Relaxed structures from a DFT study of pyridine adsorbed on TiN(111), with a full layer of O in the places of the next N

They can include metastable forms and reference structures, such as a clean host or a free molecule. Learned potentials proposed many of the starting structures, and made any amorphous part.

A slab (C5H5N37O24Ti48), relaxed in r2SCAN+rVV10 with the first 48 atoms held:
119
Lattice="10.3475 0 0 -5.1737 8.9612 0 0 0 30" pbc="T T F"
O 1.725 0 5
O 6.898 0 5
O -0.862 1.494 5
O 4.311 1.494 5
O 1.725 2.987 5
O 6.898 2.987 5
O -0.862 4.481 5
O 4.311 4.481 5
O -3.449 5.974 5
O 1.725 5.974 5
O -0.862 7.468 5
O 4.311 7.468 5
Ti 3.449 0 5.95
Ti 8.623 0 5.95
Ti 0.862 1.494 5.95
Ti 6.036 1.494 5.95
Ti -1.725 2.987 5.95
Ti 3.449 2.987 5.95
Ti 0.862 4.481 5.95
Ti 6.036 4.481 5.95
Ti -1.725 5.974 5.95
Ti 3.449 5.974 5.95
Ti -4.311 7.468 5.95
Ti 0.862 7.468 5.95
N 0 0 7.17
N 5.174 0 7.17
N 2.587 1.494 7.17
N 7.761 1.494 7.17
N 0 2.987 7.17
N 5.174 2.987 7.17
N -2.587 4.481 7.17
N 2.587 4.481 7.17
N 0 5.974 7.17
N 5.174 5.974 7.17
N -2.587 7.468 7.17
N 2.587 7.468 7.17
Ti 1.725 0 8.389
Ti 6.898 0 8.389
Ti -0.862 1.494 8.389
Ti 4.311 1.494 8.389
Ti 1.725 2.987 8.389
Ti 6.898 2.987 8.389
Ti -0.862 4.481 8.389
Ti 4.311 4.481 8.389
Ti -3.449 5.974 8.389
Ti 1.725 5.974 8.389
Ti -0.862 7.468 8.389
Ti 4.311 7.468 8.389
N 3.447 0.006 9.614
N 8.63 0.004 9.615
N 0.862 1.494 9.607
N 6.025 1.495 9.595
N -1.718 2.988 9.614
N 3.444 2.983 9.615
N 0.862 4.474 9.615
N 6.037 4.484 9.616
N -1.718 5.965 9.595
N 3.456 5.987 9.594
N -4.312 7.476 9.615
N 0.864 7.47 9.616
Ti 5.167 0.021 10.829
Ti 7.723 1.495 10.789
Ti 5.166 2.972 10.82
Ti -2.566 4.485 10.829
Ti 2.608 4.518 10.784
Ti -0.009 5.96 10.82
Ti 5.163 5.998 10.824
Ti -2.567 7.436 10.789
Ti 2.613 7.47 10.825
Ti 0.026 0.046 10.884
Ti 2.539 1.497 10.873
Ti 0.027 2.947 10.873
N 9.45 1.497 12.034
N 1.746 3.025 12.027
N -3.429 8.932 12.034
N 6.891 0.008 12.055
N 4.323 1.496 12.052
N 6.89 2.983 12.056
N -0.866 4.492 12.052
N 4.311 4.494 12.051
N -3.439 5.972 12.055
N 1.737 5.981 12.051
N -0.862 7.458 12.056
N 4.309 7.463 12.057
Ti 3.422 0.004 13.209
Ti 8.632 0.031 13.209
Ti -1.707 2.966 13.209
Ti 3.423 2.999 13.204
Ti 0.886 4.464 13.204
Ti -4.289 7.491 13.208
Ti 6.05 4.49 13.321
Ti 0.864 7.484 13.321
Ti 6.05 1.511 13.368
Ti -1.716 5.994 13.368
Ti 3.452 5.979 13.365
O 5.188 0.003 14.225
O 7.758 1.495 14.244
O 5.184 2.992 14.226
O -2.592 4.495 14.225
O -0.001 5.986 14.226
O 5.165 5.957 14.232
O -2.585 7.467 14.244
O 2.577 7.451 14.232
O 2.588 4.483 14.25
O 2.652 1.5 14.354
O -0.027 3.047 14.355
O 5.138 8.899 14.394
Ti 0.86 1.49 14.636
H 1.966 3.428 16.468
N 0.951 1.634 16.711
H 5.13 8.829 17.099
C 1.575 2.725 17.198
C 0.443 0.72 17.557
C 1.707 2.934 18.556
C 0.545 0.872 18.927
H 2.214 3.822 18.907
C 1.185 1.994 19.437
H 0.126 0.116 19.577
H 1.276 2.135 20.507

A slab (C5H5N37O24Ti48), relaxed in r2SCAN+rVV10 with the first 48 atoms held:
119
Lattice="10.3475 0 0 -5.1737 8.9612 0 0 0 30" pbc="T T F"
O 1.725 0 5
O 6.898 0 5
O -0.862 1.494 5
O 4.311 1.494 5
O 1.725 2.987 5
O 6.898 2.987 5
O -0.862 4.481 5
O 4.311 4.481 5
O -3.449 5.974 5
O 1.725 5.974 5
O -0.862 7.468 5
O 4.311 7.468 5
Ti 3.449 0 5.95
Ti 8.623 0 5.95
Ti 0.862 1.494 5.95
Ti 6.036 1.494 5.95
Ti -1.725 2.987 5.95
Ti 3.449 2.987 5.95
Ti 0.862 4.481 5.95
Ti 6.036 4.481 5.95
Ti -1.725 5.974 5.95
Ti 3.449 5.974 5.95
Ti -4.311 7.468 5.95
Ti 0.862 7.468 5.95
N 0 0 7.17
N 5.174 0 7.17
N 2.587 1.494 7.17
N 7.761 1.494 7.17
N 0 2.987 7.17
N 5.174 2.987 7.17
N -2.587 4.481 7.17
N 2.587 4.481 7.17
N 0 5.974 7.17
N 5.174 5.974 7.17
N -2.587 7.468 7.17
N 2.587 7.468 7.17
Ti 1.725 0 8.389
Ti 6.898 0 8.389
Ti -0.862 1.494 8.389
Ti 4.311 1.494 8.389
Ti 1.725 2.987 8.389
Ti 6.898 2.987 8.389
Ti -0.862 4.481 8.389
Ti 4.311 4.481 8.389
Ti -3.449 5.974 8.389
Ti 1.725 5.974 8.389
Ti -0.862 7.468 8.389
Ti 4.311 7.468 8.389
N 8.629 0.001 9.614
N 0.862 1.487 9.615
N 6.037 1.497 9.616
N -1.718 2.978 9.595
N 3.456 2.999 9.594
N 0.864 4.483 9.616
N 6.036 4.489 9.615
N -1.727 5.98 9.614
N 3.457 5.978 9.615
N -4.311 7.468 9.607
N 0.851 7.469 9.595
N -1.73 8.957 9.615
Ti 2.608 1.531 10.784
Ti 7.782 1.498 10.829
Ti -0.009 2.973 10.82
Ti 5.163 3.011 10.824
Ti -2.567 4.449 10.789
Ti 2.613 4.483 10.824
Ti -0.006 5.995 10.829
Ti 2.549 7.469 10.789
Ti -0.008 8.946 10.82
Ti 5.2 6.02 10.883
Ti -2.635 7.471 10.873
Ti -5.147 8.922 10.873
N 1.746 0.037 12.028
N -3.429 5.946 12.035
N 4.276 7.471 12.034
N -0.866 1.505 12.052
N 4.311 1.508 12.05
N 1.737 2.994 12.051
N 6.908 2.985 12.055
N -0.862 4.471 12.056
N 4.309 4.476 12.057
N 1.717 5.982 12.055
N -0.851 7.47 12.052
N 1.716 8.957 12.056
Ti 3.423 0.012 13.204
Ti 0.885 1.477 13.205
Ti 6.059 4.504 13.209
Ti -1.751 5.978 13.209
Ti 3.458 6.006 13.208
Ti 3.466 8.94 13.209
Ti 6.05 1.503 13.32
Ti 0.863 4.497 13.32
Ti -1.716 3.007 13.368
Ti 3.452 2.992 13.365
Ti 0.876 7.485 13.368
O 5.184 0.005 14.226
O 7.756 1.507 14.225
O -0.001 2.999 14.226
O 5.164 2.97 14.232
O -2.585 4.479 14.244
O 2.577 4.464 14.232
O 0.015 5.977 14.225
O 2.585 7.469 14.244
O 2.588 1.496 14.25
O -0.027 0.06 14.353
O 5.137 5.912 14.393
O -2.52 7.475 14.355
Ti 6.035 7.464 14.63
H 2.019 0.406 16.471
N -4.237 7.612 16.705
H 5.041 5.888 17.085
C -3.588 8.686 17.198
C 5.547 6.727 17.547
C -3.483 8.904 18.556
H 2.22 0.816 18.912
C 5.618 6.89 18.917
C -4.062 7.994 19.433
H 5.152 6.158 19.563
H -3.994 8.143 20.504

A slab (C5H5N37O24Ti48), relaxed in r2SCAN+rVV10 with the first 48 atoms held:
119
Lattice="10.3475 0 0 -5.1737 8.9612 0 0 0 30" pbc="T T F"
O 1.725 0 5
O 6.898 0 5
O -0.862 1.494 5
O 4.311 1.494 5
O 1.725 2.987 5
O 6.898 2.987 5
O -0.862 4.481 5
O 4.311 4.481 5
O -3.449 5.974 5
O 1.725 5.974 5
O -0.862 7.468 5
O 4.311 7.468 5
Ti 3.449 0 5.95
Ti 8.623 0 5.95
Ti 0.862 1.494 5.95
Ti 6.036 1.494 5.95
Ti -1.725 2.987 5.95
Ti 3.449 2.987 5.95
Ti 0.862 4.481 5.95
Ti 6.036 4.481 5.95
Ti -1.725 5.974 5.95
Ti 3.449 5.974 5.95
Ti -4.311 7.468 5.95
Ti 0.862 7.468 5.95
N 0 0 7.17
N 5.174 0 7.17
N 2.587 1.494 7.17
N 7.761 1.494 7.17
N 0 2.987 7.17
N 5.174 2.987 7.17
N -2.587 4.481 7.17
N 2.587 4.481 7.17
N 0 5.974 7.17
N 5.174 5.974 7.17
N -2.587 7.468 7.17
N 2.587 7.468 7.17
Ti 1.725 0 8.389
Ti 6.898 0 8.389
Ti -0.862 1.494 8.389
Ti 4.311 1.494 8.389
Ti 1.725 2.987 8.389
Ti 6.898 2.987 8.389
Ti -0.862 4.481 8.389
Ti 4.311 4.481 8.389
Ti -3.449 5.974 8.389
Ti 1.725 5.974 8.389
Ti -0.862 7.468 8.389
Ti 4.311 7.468 8.389
N 3.438 0.001 9.595
N 8.623 0.002 9.607
N 0.857 1.49 9.616
N 6.043 1.494 9.614
N 3.45 2.989 9.616
N 8.623 2.981 9.616
N 0.869 4.492 9.595
N 6.042 4.471 9.594
N -1.723 5.976 9.616
N 3.449 5.982 9.614
N -4.314 7.474 9.614
N 0.869 7.471 9.615
Ti 5.136 0.002 10.789
Ti 2.58 1.478 10.821
Ti 0.021 3.023 10.787
Ti 5.196 2.991 10.829
Ti 2.577 4.502 10.823
Ti 7.75 4.465 10.82
Ti 5.195 5.942 10.787
Ti 0.023 5.976 10.823
Ti -2.594 7.488 10.829
Ti 10.3 0.004 10.873
Ti 7.787 1.454 10.875
Ti 2.613 7.513 10.88
N 6.865 0.004 12.036
N -0.845 1.526 12.036
N 4.334 7.436 12.03
N 1.736 0.002 12.053
N 4.302 1.49 12.056
N 1.723 3.001 12.052
N 6.895 2.998 12.053
N -0.85 4.488 12.051
N 4.322 4.478 12.054
N 1.721 5.969 12.055
N 6.899 5.965 12.055
N -0.87 7.476 12.055
Ti 0.836 1.506 13.209
Ti 6.046 1.476 13.208
Ti -1.702 2.978 13.205
Ti 3.472 6.002 13.207
Ti 0.875 7.502 13.209
Ti 6.01 7.471 13.209
Ti 3.462 2.996 13.319
Ti -1.723 5.99 13.32
Ti 3.462 0.015 13.368
Ti 0.866 4.486 13.374
Ti 6.042 4.501 13.36
O 5.171 0.001 14.244
O 2.599 1.497 14.225
O 0.003 2.994 14.24
O 5.167 3.003 14.228
O -2.591 4.495 14.228
O 2.579 4.467 14.229
O -0.009 5.96 14.228
O -2.574 7.469 14.226
O 5.173 5.976 14.253
O 7.72 1.57 14.381
O 2.561 7.414 14.36
O -5.107 8.96 14.358
Ti 8.618 0.017 14.609
H 4.481 7.149 16.639
N 8.652 0.001 16.693
H 7.665 1.802 16.892
C 4.075 7.914 17.294
C 8.128 0.991 17.44
C 4.165 7.826 18.668
C 8.186 0.96 18.819
H 4.652 6.97 19.113
H 7.755 1.774 19.386
C 3.626 8.844 19.447
H 3.685 8.798 20.527

A slab (C5H5N37O24Ti48), relaxed in r2SCAN+rVV10 with the first 48 atoms held:
119
Lattice="10.3475 0 0 -5.1737 8.9612 0 0 0 30" pbc="T T F"
O 1.725 0 5
O 6.898 0 5
O -0.862 1.494 5
O 4.311 1.494 5
O 1.725 2.987 5
O 6.898 2.987 5
O -0.862 4.481 5
O 4.311 4.481 5
O -3.449 5.974 5
O 1.725 5.974 5
O -0.862 7.468 5
O 4.311 7.468 5
Ti 3.449 0 5.95
Ti 8.623 0 5.95
Ti 0.862 1.494 5.95
Ti 6.036 1.494 5.95
Ti -1.725 2.987 5.95
Ti 3.449 2.987 5.95
Ti 0.862 4.481 5.95
Ti 6.036 4.481 5.95
Ti -1.725 5.974 5.95
Ti 3.449 5.974 5.95
Ti -4.311 7.468 5.95
Ti 0.862 7.468 5.95
N 0 0 7.17
N 5.174 0 7.17
N 2.587 1.494 7.17
N 7.761 1.494 7.17
N 0 2.987 7.17
N 5.174 2.987 7.17
N -2.587 4.481 7.17
N 2.587 4.481 7.17
N 0 5.974 7.17
N 5.174 5.974 7.17
N -2.587 7.468 7.17
N 2.587 7.468 7.17
Ti 1.725 0 8.389
Ti 6.898 0 8.389
Ti -0.862 1.494 8.389
Ti 4.311 1.494 8.389
Ti 1.725 2.987 8.389
Ti 6.898 2.987 8.389
Ti -0.862 4.481 8.389
Ti 4.311 4.481 8.389
Ti -3.449 5.974 8.389
Ti 1.725 5.974 8.389
Ti -0.862 7.468 8.389
Ti 4.311 7.468 8.389
N 8.629 0.001 9.614
N 0.862 1.487 9.616
N 6.037 1.496 9.616
N -1.718 2.978 9.595
N 3.456 2.999 9.594
N 0.864 4.483 9.616
N 6.036 4.489 9.615
N -1.727 5.98 9.614
N 3.456 5.978 9.614
N -4.311 7.468 9.607
N 0.851 7.469 9.595
N -1.73 8.957 9.616
Ti 2.608 1.53 10.785
Ti 7.781 1.498 10.829
Ti -0.01 2.973 10.82
Ti 5.163 3.01 10.823
Ti -2.567 4.449 10.789
Ti 2.612 4.483 10.823
Ti -0.007 5.995 10.829
Ti 2.549 7.469 10.789
Ti -0.008 8.946 10.82
Ti 5.2 6.019 10.882
Ti -2.635 7.471 10.873
Ti -5.148 8.921 10.873
N 1.745 0.036 12.03
N -3.43 5.947 12.036
N 4.278 7.47 12.035
N -0.867 1.505 12.052
N 4.31 1.507 12.051
N 1.736 2.993 12.05
N 6.908 2.984 12.054
N -0.862 4.471 12.056
N 4.308 4.475 12.055
N 1.716 5.981 12.054
N -0.851 7.47 12.053
N 1.716 8.956 12.056
Ti 3.423 0.012 13.207
Ti 0.885 1.478 13.206
Ti 6.059 4.502 13.206
Ti -1.751 5.978 13.211
Ti 3.455 6.004 13.206
Ti 3.465 8.94 13.21
Ti 6.049 1.502 13.319
Ti 0.863 4.497 13.319
Ti -1.717 3.007 13.368
Ti 3.451 2.991 13.366
Ti 0.875 7.484 13.368
O 5.184 0.005 14.226
O 2.588 1.497 14.249
O 7.755 1.507 14.225
O -0.002 2.999 14.226
O 5.164 2.97 14.231
O -2.586 4.478 14.244
O 2.577 4.464 14.231
O 0.014 5.976 14.225
O 2.585 7.468 14.244
O -0.028 0.062 14.355
O 5.134 5.906 14.384
O -2.52 7.474 14.36
Ti 6.031 7.46 14.61
H 1.902 0.368 16.581
N -4.311 7.538 16.691
H 4.999 5.773 16.946
C -3.719 8.607 17.258
C 5.459 6.604 17.468
C -3.688 8.773 18.628
C 5.456 6.712 18.845
H 1.969 0.684 19.046
H 4.98 5.942 19.436
C -4.283 7.812 19.438
H -4.274 7.92 20.515

A slab (C5H5N37O24Ti48), relaxed in r2SCAN+rVV10 with the first 48 atoms held:
119
Lattice="10.3475 0 0 -5.1737 8.9612 0 0 0 30" pbc="T T F"
O 1.725 0 5
O 6.898 0 5
O -0.862 1.494 5
O 4.311 1.494 5
O 1.725 2.987 5
O 6.898 2.987 5
O -0.862 4.481 5
O 4.311 4.481 5
O -3.449 5.974 5
O 1.725 5.974 5
O -0.862 7.468 5
O 4.311 7.468 5
Ti 3.449 0 5.95
Ti 8.623 0 5.95
Ti 0.862 1.494 5.95
Ti 6.036 1.494 5.95
Ti -1.725 2.987 5.95
Ti 3.449 2.987 5.95
Ti 0.862 4.481 5.95
Ti 6.036 4.481 5.95
Ti -1.725 5.974 5.95
Ti 3.449 5.974 5.95
Ti -4.311 7.468 5.95
Ti 0.862 7.468 5.95
N 0 0 7.17
N 5.174 0 7.17
N 2.587 1.494 7.17
N 7.761 1.494 7.17
N 0 2.987 7.17
N 5.174 2.987 7.17
N -2.587 4.481 7.17
N 2.587 4.481 7.17
N 0 5.974 7.17
N 5.174 5.974 7.17
N -2.587 7.468 7.17
N 2.587 7.468 7.17
Ti 1.725 0 8.389
Ti 6.898 0 8.389
Ti -0.862 1.494 8.389
Ti 4.311 1.494 8.389
Ti 1.725 2.987 8.389
Ti 6.898 2.987 8.389
Ti -0.862 4.481 8.389
Ti 4.311 4.481 8.389
Ti -3.449 5.974 8.389
Ti 1.725 5.974 8.389
Ti -0.862 7.468 8.389
Ti 4.311 7.468 8.389
N 3.451 0.002 9.609
N 8.625 0.001 9.608
N 0.863 1.495 9.608
N 6.037 1.495 9.61
N -1.724 2.989 9.61
N 3.45 2.989 9.61
N 0.862 4.482 9.608
N 6.037 4.482 9.61
N -1.724 5.976 9.609
N 3.451 5.976 9.61
N -4.31 7.469 9.61
N 0.863 7.469 9.609
Ti 0.001 0.004 10.822
Ti 5.175 0.002 10.819
Ti 2.588 1.495 10.819
Ti 7.765 1.493 10.816
Ti 0.003 2.99 10.819
Ti 5.176 2.991 10.82
Ti -2.585 4.484 10.819
Ti 2.584 4.485 10.816
Ti 0.003 5.976 10.822
Ti 5.176 5.977 10.819
Ti -2.584 7.472 10.819
Ti 2.588 7.472 10.819
N 1.726 0.002 12.058
N 6.9 0.004 12.058
N -0.86 1.496 12.057
N 4.313 1.496 12.057
N 1.727 2.99 12.058
N 6.899 2.993 12.059
N -0.86 4.484 12.057
N 4.316 4.484 12.059
N -3.449 5.973 12.063
N 1.726 5.977 12.057
N -0.861 7.47 12.058
N 4.314 7.471 12.057
Ti 3.458 0.014 13.299
Ti 8.631 0.009 13.299
Ti 0.867 1.505 13.298
Ti 6.047 1.5 13.303
Ti -1.712 2.995 13.29
Ti 3.45 2.999 13.302
Ti 0.867 4.492 13.299
Ti 6.05 4.501 13.338
Ti -1.713 5.991 13.303
Ti 3.45 5.988 13.293
Ti -4.301 7.485 13.302
Ti 0.87 7.478 13.297
O 0.001 0.002 14.232
O 5.176 0.002 14.231
O 2.589 1.496 14.231
O 7.764 1.494 14.228
O 0.002 2.989 14.232
O 5.176 2.99 14.205
O -2.58 4.479 14.223
O 2.587 4.483 14.229
O 0.002 5.976 14.231
O 5.17 5.978 14.224
O -2.584 7.471 14.229
O 2.588 7.47 14.232
H 7.684 3.179 16.928
N 5.929 4.254 16.945
C 6.602 3.102 16.994
C 4.599 4.185 17.015
H 4.07 5.134 16.966
H 6.592 0.956 17.127
C 5.992 1.858 17.105
C 3.893 2.993 17.127
H 4.092 0.851 17.244
C 4.606 1.803 17.171
H 2.81 3.002 17.166

A slab (C5H5N37O24Ti48), relaxed in rev-vdW-DF2 with the first 48 atoms held:
119
Lattice="10.362 0 0 -5.181 8.9737 0 0 0 30.042" pbc="T T F"
O 1.727 0 5.007
O 6.908 0 5.007
O -0.863 1.496 5.007
O 4.317 1.496 5.007
O 1.727 2.991 5.007
O 6.908 2.991 5.007
O -0.863 4.487 5.007
O 4.317 4.487 5.007
O -3.454 5.982 5.007
O 1.727 5.982 5.007
O -0.863 7.479 5.007
O 4.317 7.479 5.007
Ti 3.454 0 5.958
Ti 8.635 0 5.958
Ti 0.863 1.496 5.958
Ti 6.045 1.496 5.958
Ti -1.727 2.991 5.958
Ti 3.454 2.991 5.958
Ti 0.863 4.487 5.958
Ti 6.045 4.487 5.958
Ti -1.727 5.982 5.958
Ti 3.454 5.982 5.958
Ti -4.317 7.479 5.958
Ti 0.863 7.479 5.958
N 0 0 7.18
N 5.181 0 7.18
N 2.591 1.496 7.18
N 7.772 1.496 7.18
N 0 2.991 7.18
N 5.181 2.991 7.18
N -2.591 4.487 7.18
N 2.591 4.487 7.18
N 0 5.982 7.18
N 5.181 5.982 7.18
N -2.591 7.479 7.18
N 2.591 7.479 7.18
Ti 1.727 0 8.401
Ti 6.908 0 8.401
Ti -0.863 1.496 8.401
Ti 4.317 1.496 8.401
Ti 1.727 2.991 8.401
Ti 6.908 2.991 8.401
Ti -0.863 4.487 8.401
Ti 4.317 4.487 8.401
Ti -3.454 5.982 8.401
Ti 1.727 5.982 8.401
Ti -0.863 7.479 8.401
Ti 4.317 7.479 8.401
N 8.641 0.001 9.627
N 0.863 1.49 9.628
N 6.045 1.499 9.629
N -1.72 2.982 9.608
N 3.461 3.004 9.608
N 0.865 4.489 9.629
N 6.044 4.495 9.627
N -1.73 5.989 9.627
N 3.461 5.986 9.627
N -4.317 7.479 9.62
N 0.852 7.479 9.608
N -1.732 8.97 9.628
Ti 2.611 1.532 10.8
Ti 7.791 1.5 10.844
Ti -0.008 2.979 10.836
Ti 5.172 3.013 10.84
Ti -2.571 4.457 10.804
Ti 2.613 4.49 10.84
Ti -0.006 6.002 10.844
Ti 2.555 7.48 10.804
Ti -0.007 8.961 10.836
Ti 5.205 6.025 10.894
Ti -2.635 7.481 10.885
Ti -5.156 8.937 10.885
N 1.747 0.035 12.043
N -3.436 5.955 12.049
N 4.285 7.481 12.049
N -0.867 1.506 12.068
N 4.317 1.509 12.066
N 1.738 2.998 12.066
N 6.918 2.989 12.07
N -0.863 4.478 12.071
N 4.315 4.483 12.072
N 1.72 5.99 12.07
N -0.853 7.48 12.068
N 1.719 8.97 12.071
Ti 3.426 0.013 13.222
Ti 0.889 1.478 13.222
Ti 6.069 4.51 13.225
Ti -1.755 5.983 13.226
Ti 3.461 6.016 13.225
Ti 3.469 8.95 13.226
Ti 6.056 1.504 13.341
Ti 0.865 4.502 13.341
Ti -1.719 3.008 13.382
Ti 3.457 2.997 13.378
Ti 0.873 7.494 13.382
O 5.19 0.004 14.253
O 2.591 1.496 14.276
O 7.767 1.508 14.252
O -0.001 3.002 14.253
O 5.173 2.977 14.259
O -2.59 4.487 14.269
O 2.582 4.473 14.259
O 0.012 5.985 14.252
O 2.59 7.479 14.269
O -0.026 0.057 14.384
O 5.146 5.923 14.419
O -2.529 7.484 14.383
Ti 6.042 7.474 14.699
H 1.975 0.427 16.601
N -4.244 7.598 16.785
H 5.096 5.82 17.119
C -3.619 8.678 17.312
C 5.585 6.665 17.606
C -3.51 8.854 18.682
C 5.663 6.787 18.986
H 2.182 0.763 19.066
C -4.057 7.896 19.536
H 5.222 6.014 19.615
H -3.984 8.013 20.618

A slab (C5H5N37O24Ti48), relaxed in vdW-DF2 with the first 48 atoms held:
119
Lattice="10.6041 0 0 -5.3021 9.1834 0 0 0 30.744" pbc="T T F"
O 1.768 0 5.124
O 7.069 0 5.124
O -0.883 1.531 5.124
O 4.418 1.531 5.124
O 1.768 3.061 5.124
O 7.069 3.061 5.124
O -0.883 4.592 5.124
O 4.418 4.592 5.124
O -3.535 6.122 5.124
O 1.768 6.122 5.124
O -0.883 7.653 5.124
O 4.418 7.653 5.124
Ti 3.534 0 6.098
Ti 8.837 0 6.098
Ti 0.883 1.531 6.098
Ti 6.186 1.531 6.098
Ti -1.768 3.061 6.098
Ti 3.534 3.061 6.098
Ti 0.883 4.592 6.098
Ti 6.186 4.592 6.098
Ti -1.768 6.122 6.098
Ti 3.534 6.122 6.098
Ti -4.418 7.653 6.098
Ti 0.883 7.653 6.098
N 0 0 7.348
N 5.302 0 7.348
N 2.651 1.531 7.348
N 7.953 1.531 7.348
N 0 3.061 7.348
N 5.302 3.061 7.348
N -2.651 4.592 7.348
N 2.651 4.592 7.348
N 0 6.122 7.348
N 5.302 6.122 7.348
N -2.651 7.653 7.348
N 2.651 7.653 7.348
Ti 1.768 0 8.597
Ti 7.069 0 8.597
Ti -0.883 1.531 8.597
Ti 4.418 1.531 8.597
Ti 1.768 3.061 8.597
Ti 7.069 3.061 8.597
Ti -0.883 4.592 8.597
Ti 4.418 4.592 8.597
Ti -3.535 6.122 8.597
Ti 1.768 6.122 8.597
Ti -0.883 7.653 8.597
Ti 4.418 7.653 8.597
N -1.76 3.052 9.826
N 3.542 3.074 9.825
N -4.418 7.653 9.837
N 0.871 7.655 9.826
N 8.84 0.001 9.851
N 0.883 1.527 9.852
N 6.187 1.533 9.857
N 0.885 4.594 9.857
N 6.186 4.597 9.852
N -1.768 6.126 9.851
N 3.539 6.125 9.852
N -1.77 9.181 9.852
Ti 7.984 1.544 11.099
Ti 2.681 1.583 11.056
Ti -0.022 3.042 11.092
Ti 5.278 3.087 11.094
Ti -2.624 4.545 11.059
Ti 2.685 4.584 11.094
Ti -0.004 6.156 11.099
Ti -2.718 7.655 11.149
Ti 2.597 7.653 11.059
Ti -5.266 9.127 11.149
Ti -0.006 9.155 11.092
Ti 5.339 6.186 11.157
N 1.799 0.055 12.3
N 4.414 1.546 12.348
N 1.783 3.065 12.348
N -3.506 6.075 12.306
N 4.363 7.654 12.306
N -0.886 1.538 12.351
N 7.082 3.062 12.351
N -0.888 4.579 12.354
N 4.417 4.59 12.354
N 1.761 6.134 12.351
N -0.876 7.655 12.351
N 1.758 9.173 12.353
Ti 0.901 1.494 13.516
Ti 6.205 4.631 13.52
Ti -1.807 6.137 13.519
Ti 3.559 6.158 13.52
Ti -1.808 9.181 13.516
Ti 3.567 9.157 13.519
Ti 6.197 1.54 13.616
Ti 0.886 4.606 13.616
Ti -1.761 3.082 13.788
Ti 3.532 3.056 13.783
Ti 0.899 7.669 13.788
O 2.654 1.536 14.596
O 7.954 1.554 14.565
O 5.283 3.048 14.572
O -0.012 3.073 14.569
O -2.647 4.588 14.588
O 2.649 4.569 14.572
O 0.02 6.135 14.565
O 2.645 7.655 14.588
O 0.016 9.179 14.569
O 0.001 0.013 14.697
O 5.292 6.105 14.74
O -2.64 7.66 14.697
Ti 6.184 7.65 15.186
H 2.027 0.426 17.092
N -4.33 7.817 17.296
H 5.236 6.058 17.695
C -3.692 8.911 17.809
C 5.73 6.905 18.152
C -3.585 9.117 19.177
H 2.23 0.813 19.539
C 5.808 7.061 19.53
C -4.143 8.182 20.058
H 5.363 6.315 20.173
H -4.071 8.323 21.128
